Relaxed point defects in ScVO4 (I41/a)

Each is one defect in a periodic cell, named by the atoms that it adds and removes. Nearby atoms may have rearranged, and its site needn't be the most stable one. Unless it was free, the lattice is the bulk crystal's, which may come from another functional.

One Sc vacancy (O64Sc15V16, charge +3), loosely relaxed in r2SCAN:
95
Lattice="-9.7023 0 0 0 -9.7023 0 -4.8512 -4.8512 10.6206" pbc="T T T"
O -1.212 -6.72 0.306
O -3.648 -5.374 0.443
O -8.525 -5.072 0.389
O -3.779 -0.505 0.377
O -5.95 -6.892 0.474
O -5.967 -2.115 0.539
O -1.272 -1.904 0.539
O -9.136 -9.904 0.826
V -7.294 -1.265 1.201
Sc -4.862 -8.497 1.279
V -7.319 -6.111 1.255
Sc -4.851 -3.834 1.302
Sc -9.736 -3.613 1.334
V -2.347 -6.124 1.352
V -2.622 -1.25 1.375
O -9.692 -9.458 1.951
O -1.34 -9.47 2.005
O -3.139 -7.53 2.125
O -3.266 -2.62 2.142
O -6.695 -9.738 2.246
O -6.514 -4.834 2.159
O -1.646 -4.735 2.167
O -8.063 -2.388 2.195
O -7.959 -7.203 2.336
O -3.715 -9.863 2.911
O -5.506 -7.485 3.112
O -10.556 -7.104 3.128
O -4.067 -4.962 3.085
O -8.933 -4.699 3.148
O -10.59 -2.487 3.136
O -5.541 -2.548 3.158
V -4.686 -10.985 3.944
Sc -7.203 -3.662 3.913
Sc -7.192 -8.411 4.028
Sc -2.341 -8.374 3.983
V -4.899 -6.15 4.026
V -9.716 -5.967 4.041
Sc -2.524 -3.794 3.953
V -9.965 -11.447 4.522
O -8.28 -11.623 4.721
O -10.662 -9.905 4.651
O -5.854 -10.057 4.795
O -6.199 -5.3 4.796
O -3.411 -11.713 4.857
O -8.494 -6.886 4.914
O -3.573 -6.862 4.905
O -11.01 -5.164 4.934
O -8.261 -9.264 5.696
O -3.424 -9.275 5.74
O -6.063 -7.634 5.675
O -8.5 -4.421 5.724
O -6.019 -2.815 5.74
O -10.989 -7.632 5.765
O -3.665 -4.412 5.8
O -10.748 -2.675 5.817
V -9.661 -8.505 6.489
V -4.765 -8.467 6.529
Sc -7.149 -10.844 6.592
Sc -7.325 -6.118 6.597
Sc -12.187 -6.065 6.662
V -4.862 -3.591 6.739
Sc -12.134 -10.879 6.755
V -9.535 -3.785 6.893
O -10.403 -9.781 7.384
O -8.753 -12.079 7.521
O -5.562 -9.669 7.452
O -8.988 -7.303 7.519
O -4.128 -7.203 7.512
O -5.81 -4.865 7.474
O -3.981 -12.007 7.576
O -10.68 -4.907 7.608
O -8.336 -4.836 8.211
O -6.384 -12.011 8.337
O -11.223 -12.094 8.415
O -7.991 -9.801 8.391
O -6.609 -7.134 8.372
O -12.888 -9.622 8.459
O -11.421 -7.253 8.494
O -13.14 -4.83 8.484
V -7.344 -13.27 9.09
V -7.3 -8.48 9.247
Sc -5.046 -6.028 9.209
V -12.169 -13.308 9.273
Sc -9.644 -10.909 9.283
Sc -4.826 -10.86 9.332
Sc -9.774 -6.14 9.264
V -12.175 -8.441 9.47
O -6.259 -14.149 9.982
O -8.599 -12.627 10.093
O -10.823 -9.31 10.137
O -5.938 -9.098 10.106
O -13.241 -12.409 10.226
O -8.576 -7.764 10.161
O -11.15 -14.317 10.295
O -13.35 -7.279 10.318

One Sc vacancy (O64Sc15V16, charge +2, atomic moments summing to 0.9 μB), loosely relaxed in r2SCAN:
95
Lattice="-9.7023 0 0 0 -9.7023 0 -4.8512 -4.8512 10.6206" pbc="T T T"
O -1.226 -6.732 0.304
O -3.65 -5.355 0.435
O -8.531 -5.077 0.396
O -3.756 -0.501 0.381
O -5.94 -6.893 0.483
O -5.956 -2.098 0.539
O -1.289 -1.931 0.511
O -9.114 -9.941 0.837
V -7.312 -6.114 1.249
V -7.299 -1.276 1.206
Sc -4.831 -8.489 1.286
V -2.36 -6.127 1.349
Sc -4.843 -3.815 1.298
Sc -9.741 -3.625 1.326
V -2.581 -1.235 1.378
O -9.667 -9.498 1.978
O -1.347 -9.51 2.039
O -3.165 -7.486 2.145
O -6.51 -4.832 2.156
O -1.644 -4.738 2.165
O -3.263 -2.596 2.151
O -8.057 -2.415 2.191
O -6.718 -9.746 2.253
O -7.959 -7.2 2.333
O -3.76 -9.831 2.918
O -5.524 -7.484 3.12
O -10.555 -7.114 3.126
O -4.075 -4.939 3.086
O -8.935 -4.703 3.147
O -10.583 -2.488 3.135
O -5.55 -2.541 3.155
V -4.69 -10.976 3.94
Sc -2.526 -3.782 3.936
Sc -7.201 -3.664 3.905
Sc -7.196 -8.411 4.025
Sc -2.35 -8.371 3.963
V -4.896 -6.146 4.016
V -9.722 -5.971 4.038
V -9.967 -11.446 4.523
O -8.279 -11.622 4.718
O -10.669 -9.909 4.668
O -5.865 -10.061 4.801
O -6.196 -5.304 4.79
O -3.412 -11.705 4.851
O -8.493 -6.884 4.91
O -3.576 -6.854 4.904
O -11.011 -5.16 4.926
O -8.267 -9.265 5.698
O -3.427 -9.269 5.744
O -6.07 -7.64 5.684
O -8.496 -4.417 5.725
O -6.019 -2.821 5.739
O -10.994 -7.628 5.759
O -3.658 -4.405 5.798
O -10.744 -2.676 5.819
V -9.666 -8.503 6.486
V -4.767 -8.467 6.534
Sc -7.146 -10.847 6.594
Sc -7.324 -6.119 6.596
Sc -12.187 -6.063 6.661
V -4.859 -3.593 6.738
Sc -12.134 -10.879 6.755
V -9.532 -3.785 6.898
O -10.407 -9.774 7.389
O -8.749 -12.076 7.521
O -5.562 -9.675 7.453
O -8.99 -7.296 7.509
O -4.129 -7.201 7.515
O -5.799 -4.877 7.461
O -3.975 -12.009 7.576
O -10.675 -4.913 7.601
O -8.335 -4.834 8.211
O -6.376 -12.015 8.334
O -11.209 -12.098 8.409
O -7.992 -9.799 8.387
O -6.61 -7.134 8.373
O -12.894 -9.629 8.458
O -11.414 -7.255 8.491
O -13.135 -4.829 8.487
V -7.343 -13.268 9.094
Sc -5.043 -6.027 9.217
V -12.166 -13.301 9.276
Sc -9.644 -10.908 9.293
Sc -4.831 -10.867 9.345
V -7.304 -8.48 9.25
Sc -9.775 -6.136 9.277
V -12.175 -8.445 9.465
O -6.264 -14.156 9.972
O -8.6 -12.621 10.096
O -10.833 -9.311 10.143
O -5.938 -9.105 10.098
O -8.595 -7.767 10.143
O -13.233 -12.398 10.216
O -11.139 -14.307 10.293
O -13.336 -7.288 10.316

Sc in place of one V atom (O64Sc17V15), loosely relaxed in r2SCAN:
96
Lattice="-9.7023 0 0 0 -9.7023 0 -4.8512 -4.8512 10.6206" pbc="T T T"
O -6.067 -6.808 0.447
O -8.452 -0.467 0.44
O -3.604 -0.354 0.417
O -1.19 -6.922 0.476
O -8.631 -5.306 0.484
O -3.785 -5.24 0.467
O -5.933 -1.979 0.481
O -1.08 -2.015 0.492
Sc -9.665 -8.548 1.343
Sc -4.852 -8.476 1.345
V -7.35 -6.086 1.35
V -2.463 -6.053 1.292
Sc -9.684 -3.654 1.327
Sc -4.835 -3.615 1.341
V -2.381 -1.221 1.315
V -7.236 -1.278 1.359
O -6.492 -4.808 2.136
O -6.449 -9.684 2.222
O -1.624 -9.649 2.196
O -1.63 -4.834 2.195
O -8.054 -2.581 2.176
O -3.223 -2.444 2.23
O -8.086 -7.373 2.278
O -3.209 -7.274 2.254
O -8.887 -9.779 3.037
O -4.027 -9.638 3.046
O -5.628 -7.38 3.101
O -8.893 -4.896 3.136
O -4.06 -4.772 3.104
O -10.488 -2.494 3.109
O -5.654 -2.545 3.072
O -10.489 -7.442 3.231
V -4.81 -10.956 3.881
V -4.814 -6.101 3.948
V -9.682 -10.958 4.021
Sc -7.257 -8.619 3.995
Sc -2.48 -8.527 3.994
V -9.662 -6.161 4.04
Sc -7.26 -3.727 3.969
Sc -2.412 -3.668 3.972
O -3.584 -11.738 4.831
O -6.042 -10.243 4.797
O -10.973 -10.132 4.845
O -6.1 -5.351 4.833
O -3.563 -6.843 4.858
O -10.93 -5.435 4.939
O -8.468 -2.215 4.851
O -8.526 -7.045 5.038
O -8.247 -9.557 5.557
O -3.757 -9.317 5.706
O -3.525 -4.421 5.742
O -10.995 -2.865 5.699
O -6.07 -7.734 5.83
O -8.398 -4.515 5.777
O -6.123 -2.952 5.756
O -11.252 -7.907 6.062
Sc -7.263 -11.007 6.548
Sc -12.269 -10.9 6.567
V -4.813 -3.671 6.619
V -9.652 -3.568 6.555
Sc -9.332 -8.407 6.653
Sc -12.099 -5.982 6.743
Sc -7.184 -5.994 6.722
V -4.87 -8.524 6.754
O -11.274 -8.976 7.086
O -4.114 -12.067 7.506
O -8.971 -11.967 7.479
O -5.812 -9.781 7.533
O -5.533 -4.948 7.525
O -10.436 -4.732 7.535
O -3.894 -7.271 7.576
O -8.655 -6.958 7.73
O -13.109 -9.779 8.348
O -8.398 -9.583 8.29
O -11.362 -11.867 8.39
O -12.877 -4.79 8.411
O -6.53 -12.05 8.48
O -6.295 -7.237 8.46
O -11.285 -6.925 8.502
O -7.957 -4.7 8.459
V -12.153 -8.398 9.021
V -7.341 -8.428 9.194
V -12.075 -13.22 9.27
Sc -4.891 -10.898 9.293
Sc -4.736 -6.066 9.328
Sc -9.611 -5.967 9.292
Sc -9.677 -10.961 9.38
V -7.203 -13.279 9.466
O -10.904 -9.237 9.845
O -10.815 -14.018 10.149
O -6.197 -9.34 10.124
O -13.341 -7.766 10.129
O -5.874 -14.155 10.198
O -13.362 -12.532 10.197
O -8.443 -7.644 10.245
O -8.546 -12.47 10.288

Sc in place of one V atom (O64Sc17V15, charge +2), loosely relaxed in r2SCAN:
96
Lattice="-9.7023 0 0 0 -9.7023 0 -4.8512 -4.8512 10.6206" pbc="T T T"
O -6.026 -6.889 0.446
O -1.172 -6.937 0.444
O -8.491 -5.318 0.402
O -3.653 -5.277 0.432
O -1.278 -2.211 0.397
O -6.091 -2.041 0.385
O -8.611 -0.495 0.459
O -3.774 -0.409 0.452
Sc -9.727 -8.55 1.329
Sc -4.908 -8.509 1.349
V -2.403 -6.082 1.326
Sc -9.648 -3.713 1.326
Sc -4.881 -3.664 1.321
V -7.33 -1.279 1.322
V -2.489 -1.18 1.302
V -7.304 -6.143 1.355
O -6.531 -9.726 2.199
O -1.684 -9.681 2.202
O -8.121 -7.413 2.194
O -3.28 -7.273 2.233
O -6.456 -4.885 2.213
O -1.61 -4.793 2.183
O -8.076 -2.587 2.176
O -3.243 -2.421 2.222
O -4.085 -9.635 3.033
O -5.728 -7.394 3.043
O -5.661 -2.527 3.044
O -8.974 -9.731 3.109
O -10.552 -7.34 3.071
O -8.884 -4.892 3.073
O -4.067 -4.739 3.069
O -10.498 -2.409 3.168
V -4.958 -6.041 3.835
V -4.806 -10.963 3.877
Sc -7.266 -3.699 3.947
Sc -2.432 -3.631 3.941
Sc -7.256 -8.628 3.98
Sc -2.565 -8.39 4.001
V -9.792 -6.07 3.955
V -9.662 -10.95 4.119
O -8.373 -11.867 4.823
O -3.532 -11.709 4.805
O -5.999 -10.207 4.822
O -3.831 -6.804 4.832
O -6.203 -5.337 4.824
O -11.007 -5.21 4.794
O -8.606 -6.984 4.927
O -10.842 -10.022 5.129
O -8.206 -9.541 5.606
O -11.366 -7.546 5.635
O -3.645 -9.3 5.688
O -3.59 -4.383 5.74
O -6.068 -2.923 5.728
O -6.22 -7.757 5.806
O -8.462 -4.475 5.797
O -10.923 -2.832 5.75
Sc -9.701 -8.399 6.035
Sc -12.255 -10.983 6.529
Sc -7.19 -10.973 6.537
V -4.88 -8.51 6.613
Sc -12.208 -6.036 6.594
Sc -7.215 -6.04 6.595
V -4.84 -3.667 6.662
V -9.673 -3.593 6.678
O -4.059 -12.066 7.533
O -8.925 -11.935 7.529
O -5.596 -9.8 7.529
O -4.104 -7.23 7.485
O -10.517 -4.855 7.525
O -5.654 -4.943 7.51
O -8.932 -7.265 7.634
O -9.253 -8.628 8.099
O -12.679 -9.71 8.259
O -6.49 -12.116 8.441
O -11.314 -11.974 8.388
O -11.368 -7.205 8.405
O -12.944 -4.871 8.38
O -8.105 -4.879 8.401
O -8.084 -9.42 8.453
O -6.474 -7.16 8.459
V -12.126 -13.287 9.22
V -7.272 -13.383 9.322
Sc -4.835 -10.962 9.271
V -12.09 -8.479 9.302
Sc -4.759 -6.055 9.264
Sc -9.8 -6.006 9.316
Sc -9.669 -11.04 9.458
V -7.064 -8.165 9.668
O -13.399 -12.593 10.15
O -10.789 -9.32 10.117
O -13.458 -7.766 10.134
O -6.06 -14.266 10.205
O -10.922 -14.104 10.155
O -8.544 -12.595 10.224
O -5.983 -9.416 10.163
O -8.578 -7.617 10.274

Sc in place of one V atom (O64Sc17V15, charge +4), loosely relaxed in r2SCAN:
96
Lattice="-9.7023 0 0 0 -9.7023 0 -4.8512 -4.8512 10.6206" pbc="T T T"
O -6.017 -6.891 0.407
O -1.15 -6.909 0.427
O -8.453 -5.276 0.404
O -3.621 -5.276 0.443
O -1.325 -2.19 0.387
O -6.113 -2.081 0.39
O -3.768 -0.442 0.449
O -8.674 -0.469 0.494
Sc -9.764 -8.514 1.336
Sc -4.885 -8.52 1.294
V -7.258 -6.116 1.338
V -2.39 -6.102 1.331
Sc -9.657 -3.679 1.326
Sc -4.881 -3.673 1.33
V -7.349 -1.263 1.279
V -2.514 -1.204 1.341
O -6.536 -9.717 2.157
O -8.159 -7.351 2.169
O -3.29 -7.308 2.216
O -6.458 -4.848 2.235
O -1.578 -4.834 2.206
O -8.108 -2.473 2.246
O -3.257 -2.475 2.237
O -1.644 -9.738 2.252
O -5.771 -7.331 2.929
O -4.063 -9.667 3.005
O -10.586 -7.358 3.051
O -8.882 -4.782 3.074
O -4.057 -4.826 3.122
O -5.655 -2.531 3.082
O -10.491 -2.475 3.167
O -8.992 -9.551 3.284
Sc -7.212 -8.555 3.757
V -4.749 -10.996 3.889
Sc -2.592 -8.38 3.926
V -5.024 -6.056 3.868
V -9.834 -6.002 3.856
Sc -2.437 -3.673 3.955
Sc -7.281 -3.636 3.97
V -9.661 -10.965 4.057
O -3.488 -11.757 4.834
O -5.881 -10.147 4.835
O -11.041 -5.256 4.789
O -8.285 -11.575 4.87
O -4.109 -7.095 4.884
O -8.669 -6.831 4.885
O -6.28 -5.391 4.852
O -10.636 -10.127 5.275
O -11.392 -7.594 5.631
O -3.467 -9.394 5.726
O -3.641 -4.517 5.733
O -6.045 -2.921 5.74
Sc -9.678 -8.361 5.847
O -6.562 -7.928 5.811
O -8.473 -4.31 5.814
O -10.899 -2.907 5.762
O -7.621 -8.953 5.864
V -4.785 -8.59 6.464
Sc -12.177 -11.067 6.588
Sc -7.083 -11 6.627
Sc -12.169 -6.075 6.653
Sc -7.355 -5.945 6.651
V -4.827 -3.712 6.67
V -9.698 -3.573 6.782
O -4.188 -7.313 7.409
O -4.016 -12.13 7.539
O -8.89 -11.85 7.52
O -5.513 -9.774 7.467
O -10.533 -4.945 7.523
O -5.718 -4.928 7.531
O -9.032 -7.306 7.578
O -9.27 -8.705 7.953
O -11.234 -12.077 8.346
O -12.686 -9.78 8.34
O -6.462 -12.059 8.426
O -8.088 -9.44 8.425
O -11.437 -7.257 8.42
O -6.557 -7.128 8.446
O -12.989 -4.925 8.392
O -8.173 -4.841 8.373
V -12.142 -13.331 9.207
V -7.269 -13.357 9.275
Sc -4.778 -10.936 9.289
Sc -9.838 -6.059 9.319
Sc -4.823 -6.062 9.295
Sc -9.641 -11.01 9.444
V -12.106 -8.522 9.359
V -7.105 -8.176 9.638
O -13.37 -12.583 10.137
O -5.97 -9.386 10.123
O -10.763 -9.329 10.144
O -10.956 -14.151 10.16
O -6.092 -14.226 10.189
O -8.522 -12.596 10.204
O -13.471 -7.731 10.16
O -8.627 -7.652 10.244

Sc in place of one V atom (O64Sc17V15, charge +1, atomic moments summing to 0.9 μB), loosely relaxed in r2SCAN:
96
Lattice="-9.7023 0 0 0 -9.7023 0 -4.8512 -4.8512 10.6206" pbc="T T T"
O -3.74 -5.222 0.445
O -8.47 -0.484 0.442
O -3.611 -0.348 0.427
O -1.177 -6.922 0.478
O -6.053 -6.784 0.458
O -8.61 -5.311 0.485
O -5.946 -1.963 0.473
O -1.084 -2.027 0.472
Sc -9.664 -8.556 1.349
V -2.453 -6.063 1.3
Sc -9.682 -3.66 1.341
Sc -4.839 -3.611 1.337
V -2.381 -1.224 1.309
Sc -4.855 -8.464 1.36
V -7.336 -6.08 1.368
V -7.243 -1.266 1.367
O -6.486 -4.789 2.147
O -6.457 -9.667 2.222
O -1.623 -9.66 2.197
O -1.617 -4.844 2.203
O -8.052 -2.582 2.174
O -3.21 -2.453 2.221
O -8.089 -7.375 2.278
O -3.209 -7.277 2.26
O -8.885 -9.781 3.033
O -4.033 -9.642 3.048
O -5.637 -7.36 3.099
O -8.887 -4.9 3.137
O -4.054 -4.779 3.096
O -10.48 -2.497 3.113
O -5.649 -2.521 3.069
O -10.489 -7.446 3.228
V -4.81 -10.948 3.899
V -9.674 -10.959 4.024
Sc -7.265 -8.606 3.983
Sc -2.479 -8.539 3.989
V -9.675 -6.158 4.035
V -4.816 -6.092 3.951
Sc -7.261 -3.709 3.957
Sc -2.407 -3.669 3.965
O -3.585 -11.751 4.836
O -6.043 -10.222 4.813
O -6.105 -5.329 4.831
O -8.463 -11.916 4.855
O -10.969 -10.139 4.854
O -3.586 -6.859 4.875
O -10.942 -5.436 4.936
O -8.546 -7.037 5.058
O -8.265 -9.572 5.547
O -3.732 -9.335 5.693
O -3.529 -4.433 5.731
O -10.992 -2.871 5.708
O -6.113 -7.721 5.813
O -8.419 -4.502 5.778
O -6.119 -2.94 5.757
O -11.246 -7.9 6.051
Sc -7.249 -11.005 6.55
Sc -12.249 -10.921 6.554
Sc -9.326 -8.417 6.622
V -4.813 -3.677 6.607
V -9.656 -3.555 6.581
V -4.885 -8.528 6.689
Sc -12.13 -5.992 6.718
Sc -7.184 -5.939 6.67
O -11.263 -8.958 7.082
O -4.083 -12.113 7.522
O -8.963 -11.946 7.485
O -5.764 -9.77 7.53
O -5.533 -4.955 7.518
O -3.946 -7.314 7.583
O -10.455 -4.723 7.555
O -8.715 -6.908 7.74
O -8.371 -9.555 8.285
O -11.343 -11.885 8.384
O -13.04 -9.841 8.377
O -6.432 -7.221 8.439
O -12.875 -4.867 8.424
O -7.963 -4.681 8.45
O -6.522 -12.033 8.48
O -11.259 -6.937 8.472
V -12.156 -8.447 9.025
V -12.079 -13.24 9.241
Sc -4.867 -10.922 9.305
V -7.339 -8.464 9.257
Sc -4.766 -6.068 9.332
Sc -9.632 -5.918 9.348
Sc -9.673 -10.967 9.39
V -7.202 -13.268 9.46
O -10.873 -9.22 9.859
O -6.138 -9.335 10.136
O -13.321 -7.769 10.108
O -5.883 -14.156 10.194
O -10.832 -13.999 10.164
O -13.349 -12.555 10.18
O -8.469 -7.634 10.245
O -8.543 -12.469 10.293

Sc in place of one V atom (O64Sc17V15, charge +3, atomic moments summing to 2.6 μB), loosely relaxed in r2SCAN:
96
Lattice="-9.7023 0 0 0 -9.7023 0 -4.8512 -4.8512 10.6206" pbc="T T T"
O -3.717 -5.209 0.424
O -8.468 -0.492 0.438
O -3.61 -0.336 0.411
O -1.169 -6.915 0.486
O -6.056 -6.774 0.454
O -8.589 -5.313 0.486
O -5.955 -1.96 0.472
O -1.085 -2.039 0.466
Sc -9.67 -8.543 1.331
Sc -4.84 -8.454 1.339
V -2.443 -6.056 1.299
Sc -9.684 -3.674 1.328
Sc -4.831 -3.606 1.316
V -2.384 -1.224 1.289
V -7.325 -6.076 1.38
V -7.246 -1.268 1.367
O -6.447 -9.668 2.224
O -1.613 -9.69 2.214
O -6.472 -4.774 2.153
O -1.616 -4.839 2.211
O -8.056 -2.573 2.206
O -3.195 -2.443 2.22
O -8.073 -7.387 2.284
O -3.206 -7.261 2.27
O -8.881 -9.755 3.021
O -4.032 -9.625 3.037
O -5.637 -7.349 3.078
O -8.866 -4.923 3.128
O -4.053 -4.772 3.089
O -10.456 -2.526 3.128
O -5.639 -2.517 3.059
O -10.479 -7.446 3.222
V -4.791 -10.944 3.896
V -4.819 -6.083 3.943
Sc -7.228 -3.701 3.934
V -9.737 -10.906 3.966
Sc -7.209 -8.588 3.952
Sc -2.498 -8.504 3.985
V -9.677 -6.16 4.038
Sc -2.409 -3.687 3.98
O -3.572 -11.748 4.833
O -6.017 -10.237 4.826
O -10.965 -10.099 4.847
O -6.122 -5.333 4.816
O -8.473 -11.764 4.922
O -3.618 -6.856 4.892
O -10.953 -5.44 4.924
O -8.562 -7.07 5.08
O -8.249 -9.69 5.51
O -3.731 -9.328 5.696
O -8.449 -4.409 5.715
O -3.534 -4.438 5.73
O -10.985 -2.85 5.72
O -6.168 -7.75 5.802
O -6.123 -2.959 5.763
O -11.247 -7.903 6.062
Sc -12.264 -10.928 6.569
Sc -9.342 -8.463 6.605
Sc -7.202 -5.911 6.629
V -4.81 -3.691 6.617
V -9.679 -3.537 6.617
Sc -7.161 -11.055 6.661
V -4.898 -8.525 6.674
Sc -12.141 -6.001 6.722
O -11.264 -8.962 7.084
O -4.09 -12.117 7.525
O -8.955 -11.936 7.517
O -5.542 -4.977 7.512
O -10.453 -4.752 7.548
O -5.731 -9.771 7.558
O -3.98 -7.326 7.589
O -8.732 -6.913 7.721
O -8.351 -9.548 8.253
O -11.342 -11.901 8.38
O -13.015 -9.858 8.396
O -6.503 -7.228 8.409
O -12.888 -4.864 8.421
O -7.98 -4.686 8.419
O -6.505 -12.05 8.496
O -11.277 -6.936 8.479
V -12.145 -8.445 9.043
V -12.089 -13.244 9.25
Sc -4.853 -10.937 9.328
V -7.337 -8.486 9.279
Sc -4.783 -6.078 9.331
Sc -9.667 -10.968 9.392
Sc -9.662 -5.908 9.366
V -7.22 -13.293 9.457
O -10.855 -9.21 9.872
O -6.113 -9.33 10.146
O -13.318 -7.779 10.122
O -5.903 -14.17 10.199
O -10.839 -13.996 10.172
O -13.355 -12.563 10.191
O -8.478 -7.625 10.232
O -8.537 -12.469 10.293

One interstitial V atom (O64Sc16V17, charge +3, atomic moments summing to 1.9 μB), loosely relaxed in r2SCAN:
97
Lattice="-9.7023 0 0 0 -9.7023 0 -4.8512 -4.8512 10.6206" pbc="T T T"
O -6.028 -6.895 0.424
O -1.218 -6.821 0.44
O -8.629 -5.233 0.445
O -5.947 -2.028 0.438
O -3.656 -0.459 0.435
O -8.559 -0.383 0.426
O -3.588 -5.222 0.63
V -2.42 -3.743 0.606
O -1.288 -2.062 0.585
V -7.345 -6.103 1.248
V -7.225 -1.156 1.245
Sc -9.677 -8.493 1.29
Sc -4.879 -8.49 1.296
Sc -5.129 -3.722 1.407
Sc -9.444 -3.512 1.426
V -2.494 -1.09 1.483
V -2.299 -6.216 1.567
O -3.256 -2.694 2.035
O -1.525 -4.61 2.085
O -6.467 -9.655 2.199
O -1.609 -9.521 2.213
O -3.269 -7.489 2.226
O -8.12 -7.3 2.207
O -6.59 -4.884 2.232
O -7.949 -2.383 2.238
O -3.931 -9.903 2.988
O -10.666 -7.077 2.987
O -8.944 -9.587 3.102
O -5.63 -7.382 3.101
O -4.005 -4.918 3.123
O -5.599 -2.569 3.145
O -10.523 -2.352 3.114
O -8.923 -4.698 3.158
V -4.869 -10.97 4.011
V -9.698 -10.845 4.031
Sc -7.28 -8.485 3.969
Sc -2.449 -8.497 4.024
V -4.85 -6.129 4.02
V -9.68 -5.998 3.995
Sc -2.42 -3.629 4.043
Sc -7.264 -3.632 4.064
O -6.13 -10.116 4.814
O -8.451 -6.861 4.826
O -3.584 -11.756 4.876
O -8.454 -11.725 4.872
O -11.011 -10.092 4.887
O -3.551 -6.885 4.891
O -6.087 -5.25 4.869
O -10.95 -5.222 4.878
O -8.488 -9.329 5.693
O -3.662 -9.312 5.725
O -10.915 -7.672 5.726
O -6.086 -7.652 5.695
O -8.418 -4.453 5.741
O -6.118 -2.814 5.736
O -3.549 -4.432 5.773
O -10.989 -2.838 5.764
Sc -7.327 -10.968 6.611
Sc -12.156 -10.926 6.624
V -9.728 -8.556 6.612
V -4.85 -8.425 6.622
Sc -12.106 -6.059 6.634
Sc -7.218 -6.004 6.608
V -9.725 -3.688 6.603
V -4.82 -3.589 6.602
O -8.94 -12.178 7.523
O -4.096 -12.002 7.509
O -10.55 -9.794 7.495
O -5.811 -9.599 7.517
O -8.734 -7.395 7.521
O -4.001 -7.194 7.502
O -10.459 -4.973 7.507
O -5.615 -4.801 7.518
O -8.175 -9.932 8.314
O -6.379 -7.049 8.305
O -11.368 -12.111 8.414
O -6.504 -12.04 8.421
O -12.983 -9.708 8.385
O -11.269 -7.273 8.387
O -12.898 -4.865 8.416
O -8.054 -4.939 8.417
V -7.349 -8.449 8.737
Sc -9.749 -10.994 9.247
Sc -4.871 -10.882 9.234
Sc -4.826 -5.99 9.237
V -12.136 -13.337 9.344
V -7.288 -13.338 9.268
V -12.137 -8.485 9.275
Sc -9.683 -6.089 9.254
O -6.096 -9.178 9.99
O -8.503 -7.798 10.007
O -10.873 -14.198 10.196
O -6.018 -14.12 10.174
O -8.563 -12.56 10.166
O -13.409 -12.481 10.194
O -10.919 -9.336 10.19
O -13.359 -7.637 10.189

One interstitial V atom (O64Sc16V17, charge +1, atomic moments summing to 1.9 μB), loosely relaxed in r2SCAN:
97
Lattice="-9.7023 0 0 0 -9.7023 0 -4.8512 -4.8512 10.6206" pbc="T T T"
O -1.12 -6.857 0.438
O -3.709 -0.412 0.445
O -5.998 -6.865 0.461
O -8.553 -5.261 0.461
V -2.424 -3.684 0.538
O -5.989 -2.003 0.457
O -8.58 -0.412 0.46
O -3.572 -5.176 0.579
O -1.3 -2.086 0.561
Sc -9.702 -8.457 1.293
Sc -4.872 -8.498 1.317
V -7.298 -6.099 1.309
V -7.261 -1.166 1.293
Sc -5.086 -3.683 1.386
Sc -9.469 -3.586 1.411
V -2.5 -1.071 1.489
V -2.332 -6.231 1.565
O -3.266 -2.668 2.04
O -1.536 -4.606 2.062
O -6.485 -9.645 2.212
O -1.589 -9.519 2.248
O -8.101 -7.315 2.223
O -3.32 -7.481 2.284
O -6.543 -4.848 2.258
O -7.987 -2.419 2.256
O -3.965 -9.861 3.027
O -10.614 -7.148 3.028
O -8.928 -9.606 3.125
O -5.668 -7.362 3.13
O -4.01 -4.9 3.12
O -5.617 -2.539 3.143
O -10.523 -2.365 3.11
O -8.905 -4.735 3.152
V -4.871 -10.962 4.028
V -9.705 -10.86 4.032
Sc -7.29 -8.486 3.986
Sc -2.446 -8.494 4.014
V -4.845 -6.117 4.017
V -9.684 -6.026 3.998
Sc -2.411 -3.641 3.987
Sc -7.265 -3.636 4.06
O -6.139 -10.111 4.835
O -8.443 -6.864 4.849
O -3.577 -11.761 4.869
O -8.459 -11.729 4.882
O -11.009 -10.1 4.896
O -3.57 -6.886 4.908
O -10.953 -5.231 4.868
O -6.075 -5.247 4.885
O -8.486 -9.322 5.721
O -3.657 -9.327 5.734
O -10.932 -7.672 5.74
O -6.103 -7.664 5.731
O -6.112 -2.807 5.738
O -8.415 -4.451 5.752
O -3.542 -4.436 5.766
O -10.987 -2.841 5.755
Sc -7.332 -10.956 6.634
Sc -12.145 -10.929 6.641
V -9.722 -8.527 6.632
V -4.854 -8.451 6.63
Sc -12.113 -6.061 6.647
Sc -7.227 -6.011 6.64
V -9.722 -3.675 6.605
V -4.818 -3.602 6.599
O -8.943 -12.157 7.521
O -4.079 -12.035 7.516
O -10.549 -9.767 7.515
O -5.785 -9.637 7.518
O -8.772 -7.344 7.514
O -4.008 -7.223 7.515
O -10.468 -4.951 7.509
O -5.607 -4.816 7.514
O -8.161 -9.935 8.343
O -6.393 -7.033 8.344
O -11.348 -12.082 8.417
O -6.5 -12.066 8.412
O -12.977 -9.732 8.403
O -11.282 -7.257 8.399
O -12.899 -4.901 8.417
O -8.055 -4.905 8.426
V -7.292 -8.476 8.828
V -12.123 -13.342 9.307
V -7.278 -13.329 9.306
Sc -9.714 -10.949 9.281
Sc -4.895 -10.914 9.306
V -12.135 -8.492 9.273
Sc -9.663 -6.08 9.292
Sc -4.835 -6.022 9.272
O -5.984 -9.204 9.998
O -8.576 -7.756 10.004
O -10.878 -14.16 10.193
O -6.014 -14.152 10.182
O -13.374 -12.527 10.185
O -8.549 -12.527 10.187
O -10.903 -9.312 10.191
O -13.359 -7.662 10.195
